Relaxed surfaces of Pt8Fe (I4/mmm)

Miller indices refer to the conventional cell with roughly a = 8.3 Å, c = 3.9 Å. A slab's termination, or an adsorbate's site, needn't be the most stable one. Unless it was free, the lattice is the bulk crystal's, which may come from another functional.

A (301) slab with H added as an adsorbate (4 Fe, 1 H and 32 Pt atoms, net moment 20.4 μB), relaxed in RPBE with the first 18 atoms held:
37
Lattice="8.409 0 0 4.1875 7.2922 0 0 0 21.1512" pbc="T T F"
Pt 1.408 0.815 5.905
Pt 4.165 0.827 5.897
Pt 6.991 0.82 5.923
Pt 2.791 3.2 5.897
Pt 8.366 3.232 5.854
Pt 6.969 5.645 5.854
Pt 4.193 5.655 5.923
Pt 9.774 5.658 5.918
Fe 5.588 3.235 5.977
Pt 5.548 1.631 8.129
Pt 4.177 3.999 8.129
Pt 6.98 4.041 8.123
Fe 2.79 1.615 8.159
Pt 8.443 1.6 8.216
Pt 9.814 4.018 8.227
Pt 5.591 6.525 8.216
Pt 8.372 6.51 8.227
Pt 11.202 6.485 8.268
Pt 2.769 0.003 10.441
Pt 4.199 2.418 10.396
Pt 5.586 4.879 10.436
Pt 1.398 2.376 10.458
Pt 7.038 2.392 10.455
Pt 8.421 4.841 10.534
Pt 11.218 4.898 10.526
Fe 4.201 7.285 10.492
Pt 9.845 7.265 10.52
Pt 7.046 0.75 12.749
Pt 1.408 0.771 12.741
Pt 4.23 0.771 12.74
Pt 2.817 3.231 12.738
Pt 5.627 3.226 12.746
Fe 9.818 5.665 12.679
Pt 4.206 5.682 12.754
Pt 7.052 5.652 12.794
Pt 8.45 3.236 12.913
H 8.53 3.265 14.467

A (301) slab with H added as an adsorbate (4 Fe, 1 H and 32 Pt atoms, net moment 20.5 μB), relaxed in RPBE with the first 18 atoms held:
37
Lattice="8.409 0 0 4.1875 7.2922 0 0 0 21.1512" pbc="T T F"
Pt 1.408 0.815 5.905
Pt 4.165 0.827 5.897
Pt 6.991 0.82 5.923
Pt 2.791 3.2 5.897
Pt 8.366 3.232 5.854
Pt 6.969 5.645 5.854
Pt 4.193 5.655 5.923
Pt 9.774 5.658 5.918
Fe 5.588 3.235 5.977
Pt 5.548 1.631 8.129
Pt 4.177 3.999 8.129
Pt 6.98 4.041 8.123
Fe 2.79 1.615 8.159
Pt 8.443 1.6 8.216
Pt 9.814 4.018 8.227
Pt 5.591 6.525 8.216
Pt 8.372 6.51 8.227
Pt 11.202 6.485 8.268
Pt 2.762 0.012 10.445
Pt 1.386 2.389 10.445
Pt 4.196 2.429 10.398
Pt 7.02 2.402 10.443
Pt 5.579 4.892 10.443
Fe 0.005 0.003 10.496
Pt 8.408 4.867 10.539
Pt 11.212 4.908 10.522
Pt 9.84 7.278 10.522
Pt 1.387 0.803 12.75
Pt 4.217 0.803 12.741
Pt 2.796 3.258 12.741
Fe 9.822 5.686 12.681
Pt 7.034 0.773 12.758
Pt 5.582 3.231 12.775
Pt 8.463 3.244 12.833
Pt 4.173 5.714 12.758
Pt 7.028 5.724 12.833
H 7.036 4.073 13.66

A (301) slab with O added as an adsorbate (4 Fe, 1 O and 32 Pt atoms, net moment 19.9 μB), relaxed in RPBE with the first 18 atoms held:
37
Lattice="8.409 0 0 4.1875 7.2922 0 0 0 21.1512" pbc="T T F"
Pt 1.408 0.815 5.905
Pt 4.165 0.827 5.897
Pt 6.991 0.82 5.923
Pt 2.791 3.2 5.897
Pt 8.366 3.232 5.854
Pt 6.969 5.645 5.854
Pt 4.193 5.655 5.923
Pt 9.774 5.658 5.918
Fe 5.588 3.235 5.977
Pt 5.548 1.631 8.129
Pt 4.177 3.999 8.129
Pt 6.98 4.041 8.123
Fe 2.79 1.615 8.159
Pt 8.443 1.6 8.216
Pt 9.814 4.018 8.227
Pt 5.591 6.525 8.216
Pt 8.372 6.51 8.227
Pt 11.202 6.485 8.268
Pt 2.769 0.014 10.426
Pt 1.4 2.386 10.441
Pt 4.179 2.432 10.418
Pt 5.581 4.881 10.424
Fe 0.007 0 10.481
Pt 7.039 2.403 10.454
Pt 8.421 4.862 10.536
Pt 11.207 4.904 10.528
Pt 9.843 7.274 10.515
Pt 1.391 0.763 12.725
Pt 4.219 0.761 12.733
Pt 5.618 3.209 12.746
Pt 4.212 5.702 12.731
Pt 7.035 0.754 12.754
Pt 2.895 3.205 12.793
Pt 7.006 5.667 12.773
Fe 9.805 5.738 12.777
Pt 8.329 3.19 12.869
O 9.828 4.179 13.884

A (301) slab (4 Fe and 32 Pt atoms, net moment 20.5 μB), relaxed in RPBE with the first 18 atoms held:
36
Lattice="8.409 0 0 4.1875 7.2922 0 0 0 21.1512" pbc="T T F"
Pt 1.408 0.815 5.905
Pt 4.165 0.827 5.897
Pt 6.991 0.82 5.923
Pt 2.791 3.2 5.897
Pt 8.366 3.232 5.854
Pt 6.969 5.645 5.854
Pt 4.193 5.655 5.923
Pt 9.774 5.658 5.918
Fe 5.588 3.235 5.977
Pt 5.548 1.631 8.129
Pt 4.177 3.999 8.129
Pt 6.98 4.041 8.123
Fe 2.79 1.615 8.159
Pt 8.443 1.6 8.216
Pt 9.814 4.018 8.227
Pt 5.591 6.525 8.216
Pt 8.372 6.51 8.227
Pt 11.202 6.485 8.268
Pt 2.765 0.023 10.437
Pt 1.393 2.392 10.44
Pt 4.195 2.432 10.396
Pt 7.022 2.404 10.438
Pt 5.579 4.897 10.437
Fe 0.008 0.009 10.499
Pt 8.415 4.873 10.535
Pt 11.213 4.915 10.529
Pt 9.845 7.281 10.528
Pt 1.391 0.813 12.741
Pt 4.219 0.805 12.735
Pt 2.791 3.269 12.74
Pt 5.621 3.262 12.744
Fe 9.807 5.683 12.687
Pt 7.04 0.794 12.759
Pt 8.434 3.28 12.807
Pt 4.191 5.719 12.757
Pt 7.035 5.689 12.801
